Relaxed surfaces of OsAl (Pm-3m)

Miller indices refer to the conventional cell with roughly a = 3.0 Å. A slab's termination, or an adsorbate's site, needn't be the most stable one. Unless it was free, the lattice is the bulk crystal's, which may come from another functional.

A (110) slab (7 Al and 7 Os atoms), relaxed in PBEsol:
14
Lattice="2.9927 0 0 0 4.2323 0 0 0 27.077" pbc="T T F"
Al 1.496 0 7.119
Os 0 2.116 7.258
Os 0 0 9.304
Al 1.496 2.116 9.33
Al 1.496 0 11.418
Os 0 2.116 11.417
Os 0 0 13.538
Al 1.496 2.116 13.538
Al 1.496 0 15.659
Os 0 2.116 15.66
Al 1.496 2.116 17.747
Os 0 0 17.773
Os 0 2.116 19.819
Al 1.496 0 19.958

A (210) slab (24 Al and 24 Os atoms), relaxed in PBEsol:
48
Lattice="2.9927 0 0 0 13.3838 0 0 0 30.4406" pbc="T T F"
Al 1.496 12.976 7.351
Os 0 1.504 8.016
Os 0 7.779 8.077
Al 1.496 3.578 8.376
Al 1.496 9.93 8.489
Os 0 11.963 9.102
Os 0 5.532 9.173
Al 1.496 0.58 9.919
Al 1.496 7.421 10.074
Os 0 2.676 10.428
Os 0 9.403 10.537
Al 1.496 4.664 11.169
Al 1.496 11.404 11.174
Os 0 0.009 11.912
Os 0 6.653 11.954
Al 1.496 2.044 12.481
Al 1.496 8.712 12.538
Os 0 4.013 13.195
Os 0 10.713 13.187
Al 1.496 5.995 13.939
Al 1.496 12.692 13.915
Os 0 1.345 14.511
Os 0 8.039 14.517
Al 1.496 3.338 15.225
Al 1.496 10.046 15.215
Os 0 5.345 15.923
Os 0 12.038 15.93
Al 1.496 0.692 16.525
Al 1.496 7.389 16.502
Os 0 9.371 17.246
Os 0 2.671 17.253
Al 1.496 4.672 17.903
Al 1.496 11.34 17.959
Os 0 6.731 18.487
Os 0 13.375 18.529
Al 1.496 1.98 19.266
Al 1.496 8.72 19.271
Os 0 3.981 19.904
Os 0 10.708 20.013
Al 1.496 5.962 20.366
Al 1.496 12.804 20.521
Os 0 1.421 21.339
Os 0 7.852 21.268
Al 1.496 3.454 21.951
Al 1.496 9.806 22.065
Os 0 5.605 22.363
Os 0 11.88 22.424
Al 1.496 0.408 23.089

A (111) slab (18 Al and 18 Os atoms), relaxed in PBEsol:
36
Lattice="4.2323 0 0 0 7.3306 0 0 0 29.9306" pbc="T T F"
Os 0 0.01 7.712
Al 2.116 5.761 7.86
Al 0 2.63 8.037
Os 2.116 0.965 8.602
Os 0 4.991 8.855
Al 2.116 3.606 9.675
Al 0 0.022 10.063
Os 0 2.49 10.602
Os 2.116 6.064 10.639
Al 2.116 1.218 11.429
Al 0 4.893 11.516
Os 2.116 3.658 12.338
Os 0 0.022 12.46
Al 0 2.476 13.208
Al 2.116 6.084 13.229
Os 2.116 1.227 14.073
Os 0 4.889 14.123
Al 0 0 14.965
Al 2.116 3.665 14.965
Os 0 2.442 15.807
Os 2.116 6.103 15.858
Al 2.116 1.246 16.702
Al 0 4.855 16.722
Os 0 7.309 17.47
Os 2.116 3.672 17.592
Al 0 2.438 18.415
Al 2.116 6.113 18.501
Os 2.116 1.267 19.291
Os 0 4.841 19.328
Al 0 7.308 19.867
Al 2.116 3.724 20.255
Os 0 2.339 21.075
Os 2.116 6.365 21.328
Al 0 4.701 21.893
Al 2.116 1.57 22.071
Os 0 7.32 22.218

A (100) slab (10 Al and 10 Os atoms), relaxed in PBEsol:
20
Lattice="2.9927 0 0 0 5.9854 0 0 0 29.3435" pbc="T T F"
Al 1.496 4.489 7.516
Os 0 0.202 8.685
Os 0 2.791 8.685
Al 1.496 4.489 10.153
Al 1.496 1.496 10.331
Os 0 3.028 11.693
Os 0 5.95 11.693
Al 1.496 1.496 13.176
Al 1.496 4.489 13.201
Os 0 0 14.672
Os 0 2.993 14.672
Al 1.496 1.496 16.143
Al 1.496 4.489 16.167
Os 0 0.036 17.651
Os 0 2.957 17.651
Al 1.496 4.489 19.012
Al 1.496 1.496 19.19
Os 0 3.194 20.658
Os 0 5.784 20.658
Al 1.496 1.496 21.828

A (310) slab (15 Al and 15 Os atoms), relaxed in PBEsol:
30
Lattice="2.9927 0 0 0 9.4638 0 0 0 27.6293" pbc="T T F"
Al 1.496 8.749 7.34
Os 0 3.563 7.397
Os 0 1.153 8.109
Al 1.496 5.614 8.086
Os 0 7.553 8.942
Al 1.496 2.866 9.306
Os 0 4.77 10.044
Al 1.496 9.453 9.987
Al 1.496 6.688 10.898
Os 0 1.834 11.066
Al 1.496 3.787 11.933
Os 0 8.535 11.919
Os 0 5.715 12.788
Al 1.496 0.909 12.953
Os 0 2.839 13.815
Al 1.496 7.571 13.815
Al 1.496 4.769 14.676
Os 0 9.427 14.841
Al 1.496 1.892 15.696
Os 0 6.608 15.71
Os 0 3.845 16.563
Al 1.496 8.454 16.731
Os 0 0.909 17.585
Al 1.496 5.689 17.642
Al 1.496 2.812 18.324
Os 0 7.589 18.687
Al 1.496 0.064 19.544
Os 0 4.525 19.52
Os 0 2.115 20.233
Al 1.496 6.393 20.289

A (211) slab (13 Al and 13 Os atoms), relaxed in PBEsol:
26
Lattice="4.2323 0 0 0 5.1835 0 0 0 29.0412" pbc="T T F"
Al 0 3.969 7.09
Os 0 1.4 7.46
Os 2.116 0.189 8.161
Al 2.116 2.745 8.401
Os 0 3.458 9.616
Al 0 0.855 9.796
Al 2.116 4.381 10.79
Os 2.116 1.779 10.867
Al 0 2.583 12.079
Os 0 5.159 12.099
Al 2.116 0.865 13.302
Os 2.116 3.461 13.28
Os 0 1.728 14.521
Al 0 4.32 14.521
Al 2.116 2.59 15.739
Os 2.116 5.179 15.762
Os 0 3.48 16.942
Al 0 0.872 16.962
Os 2.116 1.676 18.175
Al 2.116 4.258 18.251
Al 0 2.601 19.245
Os 0 5.181 19.426
Al 2.116 0.711 20.641
Os 2.116 3.266 20.881
Os 0 2.055 21.581
Al 0 4.67 21.951

A (221) slab (30 Al and 30 Os atoms), relaxed in PBEsol:
60
Lattice="6.6919 0 0 -2.6768 8.0303 0 0 0 29.3435" pbc="T T F"
Os 0.208 0.072 7.668
Al 0.699 2.729 7.658
Al -0.509 6.24 7.694
Os 2.471 0.856 8.218
Os 1.534 4.942 8.393
Al 3.494 3.26 8.542
Al 1.823 7.429 8.61
Os 3.907 5.935 8.926
Os 5.42 1.668 8.993
Al -0.737 4.226 9.59
Al 0.726 0.24 9.974
Os 1.347 2.74 10.174
Os 0.003 6.644 10.221
Al 3.322 1.115 10.674
Al 2.038 5.151 10.806
Os 4.018 3.551 11.096
Os 2.636 7.596 11.191
Al 6.014 2.012 11.603
Al 4.645 6.004 11.608
Os -0.019 4.449 12.149
Os 1.344 0.448 12.269
Al 2.029 2.922 12.668
Al 0.671 6.896 12.708
Os 4.026 1.332 13.155
Os 2.703 5.364 13.223
Al 4.674 3.773 13.619
Al 3.322 7.809 13.692
Os 0.007 2.238 14.13
Os -1.356 6.232 14.158
Al 2.008 0.669 14.672
Al 0.669 4.684 14.672
Os 2.695 3.136 15.185
Os 1.331 7.13 15.213
Al 4.708 1.56 15.652
Al 3.356 5.595 15.725
Os 5.328 4.005 16.121
Os 6.681 0.006 16.189
Al 0.668 2.473 16.636
Al -0.691 6.447 16.675
Os 2.671 0.891 17.074
Os 1.357 4.92 17.195
Al 3.386 3.365 17.735
Al 2.016 7.357 17.741
Os 5.395 1.773 18.153
Os 4.012 5.817 18.248
Al -0.699 4.218 18.537
Al 0.693 0.223 18.67
Os 1.335 2.725 19.123
Os -0.008 6.629 19.169
Al 3.289 1.098 19.37
Al 2.075 5.143 19.754
Os 4.123 3.434 20.418
Os 2.611 7.701 20.35
Al -0.485 1.94 20.733
Al 4.537 6.109 20.801
Os -0.195 4.427 20.95
Os 1.544 0.482 21.126
Al 1.847 3.129 21.65
Os 3.807 1.266 21.676
Al 0.639 6.64 21.686
